Relaxed surfaces of Hf4AlN2 (Cmcm)

Miller indices refer to the conventional cell with roughly a = 3.3 Å, b = 11.1 Å, c = 11.4 Å. A slab's termination, or an adsorbate's site, needn't be the most stable one. Unless it was free, the lattice is the bulk crystal's, which may come from another functional.

A (023) slab (16 Al, 64 Hf and 32 N atoms), relaxed in r2SCAN:
112
Lattice="6.6206 0 0 1.6552 20.2625 0 0 0 27.6142" pbc="T T F"
Hf 3.311 1.972 7.824
Hf 6.62 2.073 7.87
Hf 1.655 17.105 7.903
Hf 3.228 19.811 7.927
Hf 6.701 19.811 7.925
Hf 3.31 6.287 8.475
Hf 6.62 6.264 8.479
Al 1.695 4 8.801
Al 4.925 4.002 8.801
N 1.652 7.639 8.771
N 4.968 7.639 8.771
Al 1.662 14.33 8.941
Al 4.959 14.301 8.985
N 3.255 17.847 8.989
N 6.676 17.844 8.987
N 3.309 0.42 9.21
N 6.621 0.48 9.255
Hf 3.31 9.124 9.412
Hf 6.62 9.117 9.411
N 1.652 10.68 9.388
N 4.968 10.68 9.387
Hf 6.617 12.149 9.648
Hf 3.314 12.151 9.651
Hf 4.967 18.674 10.07
Hf 1.652 18.824 10.273
Hf 3.327 16.079 10.391
Hf 6.603 16.074 10.389
Hf 1.667 1.318 10.641
Hf 4.954 1.317 10.642
Hf 6.62 4.174 11.021
Hf 1.654 6.778 10.975
Hf 4.966 6.781 10.975
Hf 3.311 4.181 11.05
Hf 1.664 10.668 11.647
Hf 4.957 10.662 11.647
N 3.311 12.148 11.913
N 6.621 12.141 11.897
N 3.31 2.162 12.029
N 6.62 2.159 12.023
Al 3.308 8.517 12.207
Al 6.623 8.529 12.212
Hf 4.966 13.726 12.242
Hf 1.654 13.76 12.219
N 1.652 5.08 12.346
N 4.969 5.081 12.346
Al 3.384 18.967 12.364
Al 6.547 18.968 12.369
N 3.304 15.337 12.502
N 6.628 15.345 12.495
Hf 4.961 16.799 12.877
Hf 1.66 16.854 12.866
Hf 1.646 3.079 13.231
Hf 4.974 3.078 13.233
Hf 3.308 0.515 13.548
Hf 6.623 0.459 13.492
Hf 3.311 5.92 13.812
Hf 6.62 5.915 13.803
Hf 6.623 11.319 14.067
Hf 3.308 11.375 14.122
Hf 1.664 8.755 14.384
Hf 4.957 8.757 14.381
Hf 3.305 15.243 14.748
Hf 6.625 15.298 14.737
N 1.661 16.761 15.112
N 4.959 16.752 15.119
Al 5.039 13.129 15.245
N 1.658 6.755 15.269
N 4.962 6.754 15.268
Al 1.582 13.13 15.25
Al 3.308 3.306 15.403
Al 6.623 3.317 15.407
Hf 3.311 18.338 15.395
Hf 6.62 18.371 15.372
N 3.311 9.675 15.591
N 6.62 9.673 15.585
N 1.655 19.949 15.701
N 4.965 19.956 15.717
Hf 1.647 1.166 15.967
Hf 4.974 1.172 15.967
Hf 1.656 5.057 16.639
Hf 4.965 5.053 16.639
Hf 3.311 7.661 16.593
Hf 6.62 7.654 16.564
Hf 1.643 10.517 16.974
Hf 4.976 10.518 16.972
Hf 1.638 16.018 17.223
Hf 4.983 16.024 17.225
Hf 3.313 13.274 17.341
Hf 6.62 13.423 17.544
Hf 1.652 19.947 17.963
Hf 4.969 19.948 17.966
N 1.658 1.155 18.226
N 4.963 1.155 18.228
Hf 3.31 2.718 18.204
Hf 6.621 2.711 18.203
N 3.31 11.355 18.36
N 6.622 11.415 18.404
N 1.71 14.25 18.625
N 4.91 14.253 18.627
Al 6.628 17.796 18.629
Al 3.304 17.767 18.673
N 1.658 4.195 18.843
N 4.963 4.196 18.844
Al 1.615 7.834 18.813
Al 5.006 7.833 18.813
Hf 6.621 5.548 19.139
Hf 3.311 5.571 19.135
Hf 3.311 9.761 19.744
Hf 1.737 12.286 19.687
Hf 4.885 12.286 19.689
Hf 3.31 14.992 19.711
Hf 6.62 9.863 19.79

A (001) slab (2 Al, 8 Hf and 4 N atoms), relaxed in r2SCAN with the first 5 atoms held:
14
Lattice="3.3103 0 0 1.6552 5.5651 0 0 0 24.8248" pbc="T T F"
Hf 1.655 0.931 11.584
Al 1.655 4.372 11.584
Hf 3.31 2.93 13.241
N 1.655 1.484 13.757
Hf 0 0 14.454
Hf 1.655 2.731 7.549
N 3.31 4.135 7.985
Hf 1.655 5.525 8.818
N 1.655 1.517 9.351
Hf 3.31 2.897 9.943
N 3.31 4.058 15.116
Hf 1.655 2.579 15.708
Hf 3.31 4.698 17.142
Al 3.31 1.369 17.619

A (112) slab (8 Al, 32 Hf and 16 N atoms), relaxed in r2SCAN:
56
Lattice="5.806 0 0 1.8874 13.119 0 0 0 26.1741" pbc="T T F"
Al 1.174 2.69 7.571
Hf 3.023 4.674 7.735
N 3.95 0.049 7.919
N 1.845 6.153 8.453
Hf 2.089 0.016 8.638
Hf 4.517 1.929 8.576
Hf 5.861 5.019 9.121
Hf 1.426 8.141 9.106
Hf 3.724 10.169 9.078
Hf 6.729 11.703 9.051
N 3.912 3.904 9.609
Al 4.618 7.686 9.669
N 4.837 11.649 10.247
Hf 2.089 2.817 10.283
N 1.948 9.995 10.348
Hf 2.825 5.699 10.385
Al 0.195 0.831 10.612
N 0.957 4.667 11.053
Hf 3.466 0.359 11.461
Hf 3.046 11.506 11.572
Hf 4.842 3.466 11.699
Hf 5.86 10.039 11.689
Hf 2.868 8.553 11.809
Hf 6.143 6.724 11.88
N 2.952 2.326 12.374
Al 3.725 6.165 12.888
Hf 1.838 4.149 13.004
N 6.766 8.482 13.103
N 3.902 10.082 13.071
Hf 1.137 1.296 13.171
Al 6.943 12.399 13.286
N 5.829 3.119 13.8
Hf 4.526 11.84 14.294
Hf 1.994 10.011 14.365
Hf 3.939 1.979 14.475
Hf 4.808 8.525 14.485
Hf 1.817 7.058 14.602
Hf 5.315 5.086 14.713
N 2.018 0.778 15.121
Al 2.78 4.614 15.563
N 2.914 8.569 15.826
Hf 2.037 12.865 15.789
Hf 0.886 2.628 15.891
N 5.831 6.915 15.927
Al 6.05 10.878 16.505
N 4.869 1.541 16.565
Hf 2.92 0.426 17.053
Hf 3.939 6.861 17.123
Hf 6.945 8.395 17.096
Hf 3.436 10.423 17.069
Hf 0.885 5.429 17.536
Hf 4.263 3.516 17.598
N 3.017 12.411 17.721
N 4.831 5.396 18.256
Hf 5.758 0.771 18.439
Al 1.801 2.755 18.603

A (012) slab (8 Al, 32 Hf and 16 N atoms), relaxed in r2SCAN:
56
Lattice="3.3103 0 0 0 25.0471 0 0 0 25.253" pbc="T T F"
N 0 1.322 7.86
Al 0 20.025 8.038
Hf 0 24.444 8.363
Hf 1.655 7.61 8.486
Hf 1.655 11.906 8.617
N 0 13.297 8.721
Hf 1.655 2.175 8.782
Hf 0 5.109 8.791
N 0 16.42 8.91
Hf 1.655 17.928 8.985
Hf 1.655 14.868 9.134
Al 0 9.676 9.246
Hf 1.655 21.89 9.286
N 1.655 6.174 10.01
N 0 3.285 10.123
Al 1.655 24.894 10.599
Hf 0 12.709 11.025
Hf 1.655 4.33 11.145
Hf 0 16.68 11.157
N 1.655 18.185 11.212
Hf 0 7.239 11.332
Hf 0 19.816 11.333
Hf 1.655 10.128 11.442
N 1.655 21.422 11.435
Hf 0 22.951 11.617
Hf 0 1.743 11.782
Al 1.655 14.624 11.978
N 0 11.187 12.601
N 1.655 8.279 12.652
Al 0 4.842 13.275
Hf 1.655 17.722 13.471
Hf 1.655 21.562 13.635
Hf 0 9.338 13.811
N 0 23.091 13.818
Hf 1.655 12.226 13.92
Hf 1.655 24.697 13.92
N 0 1.281 14.041
Hf 1.655 2.786 14.096
Hf 0 15.136 14.108
Hf 1.655 6.756 14.228
Al 0 19.619 14.653
N 1.655 16.18 15.13
N 0 13.292 15.243
Al 1.655 9.79 16.007
Hf 0 22.622 15.967
Hf 0 4.597 16.119
Hf 0 1.538 16.268
N 1.655 3.046 16.343
N 1.655 6.168 16.532
Hf 1.655 14.357 16.462
Hf 0 17.291 16.471
Hf 0 7.56 16.636
Hf 0 11.856 16.767
Hf 1.655 20.069 16.89
Al 1.655 24.488 17.215
N 1.655 18.144 17.393

A (011) slab (6 Al, 24 Hf and 12 N atoms), relaxed in r2SCAN with the first 18 atoms held:
42
Lattice="3.3103 0 0 0 15.9912 0 0 0 27.1993" pbc="T T F"
Hf 0 14.329 11.426
Hf 1.655 8.71 11.496
Al 0 6.516 11.614
Hf 1.655 0.919 11.708
N 0 10.087 12.175
Hf 0 3.625 12.755
Hf 1.655 11.62 12.755
N 0 13.153 13.335
Hf 1.655 6.33 13.803
Al 0 0.733 13.896
Hf 1.655 14.531 14.015
Hf 0 8.911 14.085
N 1.655 4.157 14.306
N 0 6.966 15.201
Hf 1.655 2.212 15.422
Hf 0 12.583 15.492
Al 1.655 10.39 15.61
Hf 0 4.793 15.703
Al 1.655 2.59 7.372
Hf 0 4.911 7.592
N 1.655 6.236 8.129
Hf 0 7.603 9
Hf 1.655 15.793 9.013
N 1.655 9.156 9.283
Hf 0 2.453 9.679
Al 1.655 12.844 9.653
Hf 0 10.538 9.89
Hf 1.655 5.009 10.129
N 0 0.297 10.322
N 1.655 3.077 11.163
N 1.655 13.932 16.205
Hf 0 15.512 16.608
Hf 1.655 7.538 16.728
N 1.655 0.919 17.416
Hf 0 10.277 17.779
Hf 0 2.202 17.948
Al 1.655 4.537 17.959
Hf 1.655 12.818 18.117
N 0 8.145 18.296
N 1.655 10.841 19
Hf 0 6.317 19.313
Hf 1.655 8.796 19.705

A (023) slab (8 Al, 32 Hf and 16 N atoms), relaxed in r2SCAN with the first 22 atoms held:
56
Lattice="3.3103 0 0 1.6552 20.2625 0 0 0 27.3535" pbc="T T F"
Hf 1.655 10.654 11.57
N 3.31 12.138 11.964
N 3.31 2.16 12.069
Al 3.31 8.527 12.118
Hf 1.655 13.756 12.23
Al 3.31 18.984 12.342
N 1.655 5.09 12.392
N 3.31 15.374 12.497
Hf 1.655 16.858 12.891
Hf 1.655 3.059 13.313
Hf 3.31 0.473 13.546
Hf 3.31 5.917 13.807
Hf 3.31 11.362 14.068
Hf 1.655 8.776 14.301
Hf 3.31 15.24 14.723
N 1.655 16.724 15.118
N 1.655 6.745 15.222
Al 1.655 13.113 15.272
Hf 3.31 18.341 15.384
Al 3.31 3.307 15.496
N 3.31 9.675 15.545
N 1.655 19.959 15.65
Hf 1.655 17.11 7.744
Hf 3.31 2.06 7.862
Hf 3.31 19.8 7.869
Hf 3.31 6.266 8.454
N 1.655 7.635 8.72
Al 1.655 4.007 8.881
Al 1.655 14.367 8.908
N 3.31 17.825 8.989
N 3.31 0.481 9.224
Hf 3.31 9.133 9.345
N 1.655 10.704 9.32
Hf 3.31 12.175 9.638
Hf 1.655 18.774 10.156
Hf 3.31 16.088 10.41
Hf 1.655 1.353 10.66
Hf 1.655 6.764 10.937
Hf 3.31 4.176 11.11
Hf 1.655 1.175 15.988
Hf 3.31 7.657 16.517
Hf 1.655 5.075 16.67
Hf 1.655 10.47 16.952
Hf 1.655 15.935 17.275
Hf 3.31 13.348 17.425
Hf 1.655 19.935 17.932
Hf 3.31 2.703 18.247
N 1.655 1.164 18.252
N 3.31 11.401 18.383
N 1.655 14.077 18.497
Al 3.31 17.778 18.553
Al 1.655 7.842 18.745
N 1.655 4.213 18.881
Hf 3.31 5.576 19.155
Hf 1.655 12.291 19.647
Hf 3.31 9.798 19.75

A (131) slab (10 Al, 40 Hf and 20 N atoms), relaxed in r2SCAN with the first 21 atoms held:
70
Lattice="7.4583 0 0 2.2039 11.7448 0 0 0 26.6856" pbc="T T F"
N 5.26 9.557 11.553
Hf 3.05 10.186 11.941
N 8.3 10.816 12.33
Hf 6.119 11.263 12.704
Hf 5.237 5.35 12.896
Al 7.414 7.028 12.976
Hf 6.508 1.119 13.146
Hf 0.847 4.054 13.149
N 3.056 4.788 13.054
N 6.096 3.321 13.244
Hf 2.643 6.99 13.151
Al 1.737 1.081 13.322
Hf 3.915 2.759 13.401
Hf 5.237 8.59 13.593
N 3.056 9.037 13.968
Hf 8.305 9.667 14.356
N 6.096 10.297 14.744
Hf 3.915 10.744 15.119
Hf 3.033 4.83 15.311
Al 5.21 6.508 15.39
N 0.852 4.268 15.468
Al 4.316 8.102 7.848
N 2.891 0.352 7.867
Hf 0.935 0.557 7.931
Al 6.168 2.277 8.124
Hf 2.199 6.361 8.169
N 7.531 5.817 8.283
Hf 3.504 2.225 8.384
N 2.992 4.389 8.361
Hf 7.001 7.957 8.428
Hf 5.271 5.119 8.524
Hf 0.889 3.778 8.626
Hf 2.134 9.582 8.808
N 7.482 9.966 9.19
Hf 5.313 10.714 9.476
N 3.023 11.344 9.867
Hf 6.095 0.078 10.199
Hf 7.471 5.858 10.549
Hf 4.869 7.544 10.645
Al 2.165 7.56 10.595
N 5.269 5.302 10.675
Hf 1.251 1.638 10.777
N 0.846 3.821 10.835
Hf 3.057 4.58 10.786
Al 3.928 1.6 10.946
Hf 6.113 3.244 10.943
Hf 7.452 9.102 11.235
Hf 6.101 3.513 15.525
N 3.889 2.792 15.637
Hf 7.87 6.454 15.55
Al 6.986 0.525 15.734
Hf 4.284 0.569 15.662
Hf 1.668 2.24 15.779
Hf 2.997 8.014 16.038
N 8.311 8.503 16.417
Hf 6.118 9.15 16.695
N 3.939 9.779 17.13
Hf 9.213 10.223 17.542
Hf 0.825 4.339 17.689
Hf 3.886 2.967 17.785
Hf 2.142 0.133 17.919
N 6.15 3.701 17.944
Hf 5.676 5.847 17.912
N 1.619 2.282 18.063
Hf 6.945 1.742 18.158
Al 2.996 5.941 18.222
Hf 8.122 7.595 18.421
Al 7 11.694 18.469
N 6.058 7.87 18.609
Hf 4.133 8.59 18.878

A (110) slab (8 Al, 32 Hf and 16 N atoms), relaxed in r2SCAN:
56
Lattice="5.806 0 0 0 11.4821 0 0 0 27.1608" pbc="T T F"
Hf 0.628 8.612 7.576
N 0.984 6.491 7.872
N 0.984 10.732 7.872
Hf 2.083 0.984 7.971
Hf 2.083 4.757 7.971
Al 3.756 8.612 8.146
Al 0.168 2.871 8.699
Hf 4.976 5.841 8.959
Hf 4.976 11.382 8.959
Hf 1.979 7.05 9.75
Hf 1.979 10.173 9.75
N 2.991 0.68 9.93
N 2.991 5.061 9.93
Hf 3.564 2.871 10.059
Hf 5.203 8.612 10.609
N 0.041 6.462 10.853
N 0.041 10.761 10.853
Hf 1.112 1.263 11.064
Hf 1.112 4.478 11.064
Al 2.805 8.612 11.824
Hf 3.899 0.035 11.998
Hf 3.899 5.706 11.998
Al 5.057 2.871 12.332
Hf 0.887 6.935 12.821
Hf 0.887 10.288 12.821
N 2.008 0.698 13.128
N 2.008 5.043 13.128
Hf 2.511 2.871 13.219
Hf 4.382 8.612 13.942
N 4.886 6.439 14.033
N 4.886 10.784 14.033
Hf 0.2 1.194 14.34
Hf 0.2 4.547 14.34
Al 1.836 8.612 14.829
Hf 2.994 5.776 15.163
Hf 2.994 11.447 15.163
Al 4.088 2.871 15.336
Hf 5.781 7.004 16.097
Hf 5.781 10.22 16.097
N 1.046 0.721 16.308
N 1.046 5.02 16.308
Hf 1.69 2.871 16.552
Hf 3.33 8.612 17.101
N 3.903 6.421 17.231
N 3.903 10.802 17.231
Hf 4.915 1.309 17.411
Hf 4.915 4.432 17.411
Hf 1.917 0.1 18.202
Hf 1.917 5.641 18.202
Al 0.919 8.612 18.462
Al 3.138 2.871 19.015
Hf 4.811 6.725 19.19
Hf 4.811 10.498 19.19
N 0.103 0.75 19.289
N 0.103 4.991 19.289
Hf 0.459 2.871 19.585

A (021) slab (6 Al, 24 Hf and 12 N atoms), relaxed in r2SCAN with the first 19 atoms held:
42
Lattice="3.3103 0 0 1.6552 12.7597 0 0 0 30.3794" pbc="T T F"
Hf 1.655 4.797 12.289
Al 1.655 0.365 12.508
Hf 3.31 10.021 12.686
Al 3.31 6.917 12.864
Hf 3.31 2.485 13.082
N 1.655 3.58 14.159
N 1.655 10.04 14.325
Hf 1.655 12.262 14.528
Hf 1.655 7.844 14.776
Hf 3.31 4.854 15.19
Hf 1.655 1.865 15.604
Hf 3.31 10.207 15.851
N 3.31 12.428 16.054
N 1.655 6.129 16.221
Hf 3.31 7.224 17.297
Al 3.31 2.792 17.516
Hf 1.655 12.448 17.694
Al 1.655 9.344 17.872
Hf 1.655 4.912 18.09
Al 1.655 10.962 7.402
Hf 1.655 0.339 8.177
N 3.31 1.352 9.136
Hf 3.31 9.756 9.371
N 3.31 7.553 9.551
Hf 3.31 5.407 9.743
Hf 1.655 2.378 10.34
Hf 1.655 12.146 10.565
Hf 1.655 7.741 10.833
N 1.655 9.95 10.925
N 3.31 3.742 11.197
N 3.31 5.985 19.204
N 3.31 12.452 19.353
Hf 1.655 1.903 19.515
Hf 3.31 10.286 19.756
Hf 1.655 7.399 20.078
Hf 3.31 4.311 20.671
Hf 1.655 12.592 20.949
N 3.31 2.066 21.012
N 3.31 8.483 21.263
Hf 1.655 9.574 22.186
Hf 1.655 2.157 22.434
Al 3.31 11.743 23.093

A (045) slab (12 Al, 48 Hf and 24 N atoms), relaxed in r2SCAN with the first 34 atoms held:
84
Lattice="3.3103 0 0 1.6552 36.0778 0 0 0 26.7061" pbc="T T F"
Hf 1.655 28.769 11.192
Hf 3.31 15.422 11.342
Hf 1.655 18.018 11.336
N 3.31 30.357 11.599
N 3.31 1.338 11.789
Al 3.31 33.968 11.761
Hf 1.655 9.844 12.034
Hf 3.31 20.823 12.078
Hf 1.655 31.801 12.122
N 1.655 4.229 12.367
Al 3.31 7.678 12.395
N 3.31 11.288 12.557
Hf 1.655 23.627 12.819
Hf 3.31 26.224 12.813
Hf 1.655 12.876 12.963
Hf 1.655 2.125 13.107
Hf 1.655 35.607 13.113
N 3.31 14.464 13.37
Al 3.31 18.075 13.532
N 1.655 21.523 13.56
Hf 3.31 4.93 13.849
Hf 3.31 30.029 13.805
Hf 1.655 15.908 13.893
N 3.31 24.414 14.138
Al 1.655 27.863 14.166
N 1.655 31.473 14.328
Hf 1.655 7.735 14.591
Hf 3.31 10.331 14.585
Hf 3.31 33.061 14.735
Hf 1.655 19.714 14.885
Hf 3.31 22.31 14.878
N 1.655 34.649 15.141
Al 3.31 2.182 15.303
N 1.655 5.631 15.331
Hf 3.31 35.068 7.513
Hf 3.31 1.49 7.606
N 3.31 33.118 8.443
Hf 3.31 5.715 8.551
Al 1.655 3.403 8.738
Hf 1.655 16.593 8.777
N 1.655 35.877 8.838
N 1.655 7.06 8.935
Hf 3.31 19.268 9.146
Hf 1.655 21.788 9.366
Hf 3.31 31.253 9.55
Hf 1.655 33.818 9.594
Hf 3.31 8.505 9.685
Al 1.655 13.77 9.743
N 1.655 10.069 9.798
N 3.31 17.228 10.075
Hf 3.31 11.514 10.242
Hf 1.655 0.592 10.329
Hf 1.655 25.922 10.291
N 1.655 20.085 10.575
Al 3.31 23.632 10.574
N 3.31 27.272 10.647
Hf 3.31 3.423 10.994
Hf 1.655 6.017 11.069
Hf 1.655 0.012 15.61
Hf 1.655 25.094 15.592
Hf 3.31 14.24 15.677
N 3.31 8.507 15.894
N 1.655 15.678 16.132
Al 1.655 11.993 16.183
Hf 3.31 17.234 16.254
Hf 3.31 27.91 16.337
Hf 1.655 30.499 16.413
Hf 1.655 3.849 16.597
Hf 3.31 6.43 16.759
N 1.655 18.67 17.009
Hf 1.655 9.136 17.133
Al 1.655 22.306 17.124
N 3.31 25.881 17.116
Hf 3.31 20.018 17.392
Hf 1.655 34.46 17.423
N 1.655 28.541 17.47
Al 3.31 32.249 17.834
N 3.31 35.933 17.874
Hf 3.31 1.39 17.999
Hf 3.31 24.156 18.316
Hf 1.655 26.659 18.453
N 1.655 2.866 18.717
Hf 3.31 4.229 19.111
Al 1.655 6.567 19.065

A (012) slab (8 Al, 32 Hf and 16 N atoms), relaxed in r2SCAN with the first 18 atoms held:
56
Lattice="3.3103 0 0 0 25.0471 0 0 0 26.0584" pbc="T T F"
Al 0 9.637 11.025
N 1.655 6.261 11.729
N 0 3.313 11.778
Al 1.655 24.985 12.482
Hf 0 12.694 12.602
Hf 0 16.623 12.764
Hf 1.655 4.362 12.899
Hf 0 7.26 13.029
N 1.655 18.145 12.969
Hf 0 19.784 13.029
N 1.655 21.422 13.09
Hf 1.655 10.158 13.159
Hf 0 22.944 13.294
Hf 0 1.826 13.456
Al 1.655 14.582 13.576
N 1.655 8.259 14.329
N 0 11.207 14.281
Al 0 4.883 15.033
Hf 0 2.694 7.627
Hf 0 6.983 7.668
N 1.655 8.387 7.768
Hf 1.655 0.222 8.03
N 1.655 11.565 7.983
Hf 0 9.948 8.196
Hf 0 13.022 8.234
Al 1.655 4.777 8.354
N 0 1.264 9.171
N 1.655 23.633 9.393
Al 0 19.953 9.856
Hf 1.655 7.755 10.075
Hf 1.655 11.679 10.275
N 0 13.187 10.364
Hf 0 24.495 10.359
Hf 1.655 2.354 10.489
N 0 16.346 10.536
Hf 0 5.201 10.556
Hf 1.655 14.822 10.587
Hf 1.655 17.882 10.681
Hf 1.655 21.954 10.837
Hf 1.655 17.69 15.136
Hf 1.655 24.757 15.321
Hf 1.655 21.697 15.425
Hf 0 9.356 15.521
Hf 1.655 12.219 15.527
N 0 23.192 15.538
Hf 0 15.062 15.716
N 0 1.285 15.75
Hf 1.655 2.685 15.823
Hf 1.655 6.888 15.906
Al 0 19.599 16.396
N 1.655 16.134 16.763
N 0 13.208 16.858
Al 1.655 9.48 17.772
Hf 0 16.991 17.899
Hf 1.655 14.282 18.106
Hf 0 11.699 18.315
